Relaxed structures: P63/mmc Ti2AlN(0001) on C2/m Sb2AsS2(20-1)

12 cells of Ti2AlN(0001) on 2 of Sb2AsS2(20-1), with [5-1-40] along [010]; the film is strained by +0.7% and −2.6% in the plane and +0.7% along its normal. The learned potential PET-MAD placed the film on the substrate, for up to three pairs of terminations. DFT then relaxed up to 6 Å on each side of the interface, with the rest of the substrate held and the rest of the film rigid, and the same atoms of each slab alone.

The interface (24 Al, 20 As, 24 N, 40 S, 40 Sb and 48 Ti atoms), relaxed in r2SCAN+rVV10:
196
Lattice="-7.8869 0 0 -1.9717 -11.4368 0 0 0 53.76" pbc="T T F"
Sb -7.893 -8.2 7.382
Sb -3.95 -8.2 7.382
S -5.915 -11.092 7.561
S -1.972 -11.092 7.561
As -5.921 -6.39 7.579
As -1.978 -6.39 7.579
Sb -5.914 -1.645 7.577
Sb -1.971 -1.645 7.577
S -7.887 -3.494 7.819
S -3.943 -3.494 7.819
S -7.886 -8.929 9.734
S -3.943 -8.929 9.734
Sb -5.916 -10.781 9.973
Sb -1.972 -10.781 9.973
As -5.921 -6.025 9.974
As -1.978 -6.025 9.974
S -5.912 -1.34 9.998
S -1.968 -1.34 9.998
Sb -7.892 -4.206 10.2
Sb -3.949 -4.206 10.2
Sb -5.915 -8.101 12.754
Sb -1.972 -8.101 12.754
S -7.887 -10.997 12.993
S -3.944 -10.997 12.993
As -7.887 -6.279 13.005
As -3.944 -6.279 13.005
Sb -7.887 -1.567 13.011
Sb -3.944 -1.567 13.011
S -5.915 -3.412 13.271
S -1.972 -3.412 13.271
S -5.915 -8.813 15.154
S -1.972 -8.813 15.154
Sb -7.887 -10.658 15.413
Sb -3.944 -10.658 15.413
As -7.887 -5.946 15.42
As -3.944 -5.946 15.42
S -7.887 -1.228 15.431
S -3.944 -1.228 15.431
Sb -5.915 -4.123 15.671
Sb -1.972 -4.123 15.671
Sb -7.887 -7.989 18.189
Sb -3.944 -7.989 18.189
S -5.915 -10.884 18.428
S -1.972 -10.884 18.428
As -5.915 -6.167 18.439
As -1.972 -6.167 18.439
Sb -5.915 -1.454 18.446
Sb -1.972 -1.454 18.446
S -7.887 -3.299 18.706
S -3.944 -3.299 18.706
S -7.887 -8.7 20.588
S -3.944 -8.7 20.588
Sb -5.915 -10.545 20.848
Sb -1.972 -10.545 20.848
As -5.915 -5.833 20.855
As -1.972 -5.833 20.855
S -5.915 -1.115 20.866
S -1.972 -1.115 20.866
Sb -7.887 -4.011 21.105
Sb -3.944 -4.011 21.105
Sb -5.915 -7.876 23.623
Sb -1.972 -7.876 23.623
S -7.887 -10.772 23.862
S -3.944 -10.772 23.862
As -7.887 -6.054 23.873
As -3.944 -6.054 23.873
Sb -7.887 -1.342 23.88
Sb -3.943 -1.342 23.88
S -5.915 -3.187 24.14
S -1.972 -3.187 24.14
S -5.915 -8.588 26.023
S -1.972 -8.588 26.023
Sb -7.887 -10.433 26.282
Sb -3.944 -10.433 26.282
As -7.887 -5.721 26.289
As -3.944 -5.721 26.289
S -7.887 -1.003 26.3
S -3.944 -1.003 26.3
Sb -5.915 -3.898 26.54
Sb -1.972 -3.898 26.54
Sb -6.017 -1.812 28.926
Sb -2.22 -1.199 28.988
S -5.973 -10.749 29.07
Sb -4.059 -7.557 29.291
S -7.778 -3.055 29.829
S -3.967 -2.793 29.931
Sb -8.083 -7.894 29.968
As -6.215 -6.139 30.009
As -2.182 -6.136 30.567
S -2.982 -11.386 30.723
Sb -4.802 -9.742 31.001
Sb -4.836 -4.258 32.704
Sb -7.838 -9.374 32.831
Sb -1.583 -2.891 32.771
As -2.546 -6.318 33.044
As -7.763 -4.995 33.032
S -5.589 -7.312 33.323
S -6.425 -1.386 33.318
S -3.114 -9.476 33.359
S -3.363 -0.39 33.36
Ti -7.138 -11.429 34.949
Ti -3.804 -7.665 34.976
Ti -8.895 -6.627 35.042
Ti -6.121 -5.711 35.043
Ti -3.329 -4.747 35.029
Ti -4.34 -10.497 35.084
Ti -9.408 -9.483 35.096
Ti -6.613 -8.516 35.111
Ti -5.668 -2.874 35.072
Ti -2.868 -1.937 35.084
Ti -7.933 -1.003 35.05
Ti -8.476 -3.83 35.203
N -8.833 -11.106 36.195
N -6.032 -10.148 36.207
N -2.716 -6.345 36.24
N -4.572 -1.573 36.21
N -1.77 -0.633 36.227
N -3.216 -9.195 36.29
N -8.309 -8.228 36.274
N -5.505 -7.287 36.293
N -7.819 -5.398 36.306
N -5.024 -4.449 36.263
N -2.254 -3.5 36.31
N -7.349 -2.527 36.259
Ti -2.627 -10.801 37.415
Ti -7.713 -9.854 37.391
Ti -4.911 -8.887 37.418
Ti -2.123 -7.917 37.41
Ti -7.22 -6.965 37.435
Ti -4.409 -6.018 37.403
Ti -6.716 -4.106 37.439
Ti -3.934 -3.161 37.417
Ti -1.152 -2.189 37.448
Ti -6.238 -1.242 37.386
Ti -3.458 -0.305 37.387
Ti -1.644 -5.075 37.457
Al -7.088 -11.414 39.664
Al -4.295 -10.461 39.664
Al -9.388 -9.508 39.664
Al -6.595 -8.554 39.664
Al -3.802 -7.601 39.664
Al -8.895 -6.648 39.664
Al -6.102 -5.695 39.664
Al -3.309 -4.742 39.664
Al -8.402 -3.789 39.664
Al -5.609 -2.836 39.664
Al -2.816 -1.883 39.664
Al -7.91 -0.93 39.664
Ti -2.607 -10.779 41.878
Ti -7.701 -9.826 41.878
Ti -4.907 -8.873 41.878
Ti -2.114 -7.92 41.878
Ti -7.208 -6.967 41.878
Ti -4.414 -6.014 41.878
Ti -1.621 -5.06 41.878
Ti -6.715 -4.107 41.878
Ti -3.921 -3.154 41.878
Ti -1.128 -2.201 41.878
Ti -6.222 -1.248 41.878
Ti -3.429 -0.295 41.878
N -8.802 -11.097 43.052
N -6.009 -10.144 43.052
N -3.216 -9.191 43.052
N -8.309 -8.238 43.052
N -5.516 -7.285 43.052
N -2.723 -6.332 43.052
N -7.816 -5.379 43.052
N -5.023 -4.426 43.052
N -2.23 -3.473 43.052
N -7.324 -2.52 43.052
N -4.53 -1.567 43.052
N -1.737 -0.614 43.052
Ti -7.111 -11.414 44.23
Ti -4.318 -10.461 44.23
Ti -9.412 -9.508 44.23
Ti -6.618 -8.555 44.23
Ti -3.825 -7.602 44.23
Ti -8.919 -6.649 44.23
Ti -6.125 -5.696 44.23
Ti -3.332 -4.743 44.23
Ti -8.426 -3.79 44.23
Ti -5.632 -2.837 44.23
Ti -2.839 -1.883 44.23
Ti -7.933 -0.93 44.23
Al -2.643 -10.777 46.465
Al -7.736 -9.824 46.465
Al -4.943 -8.871 46.465
Al -2.15 -7.918 46.465
Al -7.243 -6.965 46.465
Al -4.45 -6.012 46.465
Al -1.657 -5.059 46.465
Al -6.75 -4.106 46.465
Al -3.957 -3.153 46.465
Al -1.164 -2.2 46.465
Al -6.257 -1.247 46.465
Al -3.464 -0.293 46.465

The strained slab of P63/mmc Ti2AlN(0001) alone (24 Al, 24 N and 48 Ti atoms), relaxed in r2SCAN+rVV10:
96
Lattice="-7.8869 0 0 -1.9717 -11.4368 0 0 0 25.6" pbc="T T F"
Ti -7.105 -11.421 7.114
Ti -4.312 -10.468 7.114
Ti -9.405 -9.515 7.114
Ti -6.612 -8.562 7.114
Ti -3.819 -7.609 7.114
Ti -8.913 -6.656 7.114
Ti -6.119 -5.703 7.114
Ti -3.326 -4.75 7.114
Ti -8.42 -3.797 7.114
Ti -5.626 -2.844 7.114
Ti -2.833 -1.891 7.114
Ti -7.927 -0.938 7.114
N -8.8 -11.096 8.261
N -6.007 -10.143 8.261
N -3.214 -9.19 8.261
N -8.307 -8.237 8.261
N -5.514 -7.284 8.261
N -2.721 -6.331 8.261
N -7.814 -5.378 8.261
N -5.021 -4.425 8.261
N -2.228 -3.472 8.261
N -7.321 -2.519 8.261
N -4.528 -1.566 8.261
N -1.735 -0.613 8.261
Ti -2.609 -10.775 9.433
Ti -7.703 -9.821 9.433
Ti -4.91 -8.868 9.433
Ti -2.116 -7.915 9.433
Ti -7.21 -6.962 9.433
Ti -4.417 -6.009 9.433
Ti -1.623 -5.056 9.433
Ti -6.717 -4.103 9.433
Ti -3.924 -3.15 9.433
Ti -1.13 -2.197 9.433
Ti -6.224 -1.244 9.433
Ti -3.431 -0.291 9.433
Al -7.079 -11.405 11.683
Al -4.285 -10.452 11.683
Al -9.379 -9.499 11.683
Al -6.586 -8.546 11.683
Al -3.793 -7.593 11.683
Al -8.886 -6.64 11.683
Al -6.093 -5.687 11.683
Al -3.3 -4.734 11.683
Al -8.393 -3.781 11.683
Al -5.6 -2.828 11.683
Al -2.807 -1.875 11.683
Al -7.9 -0.922 11.683
Ti -2.598 -10.77 13.897
Ti -7.691 -9.817 13.897
Ti -4.898 -8.864 13.897
Ti -2.105 -7.911 13.897
Ti -7.198 -6.958 13.897
Ti -4.405 -6.005 13.897
Ti -1.612 -5.052 13.897
Ti -6.705 -4.099 13.897
Ti -3.912 -3.146 13.897
Ti -1.119 -2.193 13.897
Ti -6.213 -1.24 13.897
Ti -3.419 -0.287 13.897
N -8.793 -11.089 15.071
N -6 -10.136 15.071
N -3.207 -9.183 15.071
N -8.3 -8.23 15.071
N -5.507 -7.277 15.071
N -2.714 -6.324 15.071
N -7.807 -5.37 15.071
N -5.014 -4.417 15.071
N -2.221 -3.464 15.071
N -7.314 -2.511 15.071
N -4.521 -1.558 15.071
N -1.728 -0.605 15.071
Ti -7.102 -11.406 16.249
Ti -4.309 -10.453 16.249
Ti -9.402 -9.5 16.249
Ti -6.609 -8.547 16.249
Ti -3.816 -7.593 16.249
Ti -8.909 -6.64 16.249
Ti -6.116 -5.687 16.249
Ti -3.323 -4.734 16.249
Ti -8.417 -3.781 16.249
Ti -5.623 -2.828 16.249
Ti -2.83 -1.875 16.249
Ti -7.924 -0.922 16.249
Al -2.633 -10.769 18.484
Al -7.727 -9.816 18.484
Al -4.934 -8.863 18.484
Al -2.14 -7.91 18.484
Al -7.234 -6.957 18.484
Al -4.441 -6.004 18.484
Al -1.648 -5.05 18.484
Al -6.741 -4.097 18.484
Al -3.948 -3.144 18.484
Al -1.155 -2.191 18.484
Al -6.248 -1.238 18.484
Al -3.455 -0.285 18.484
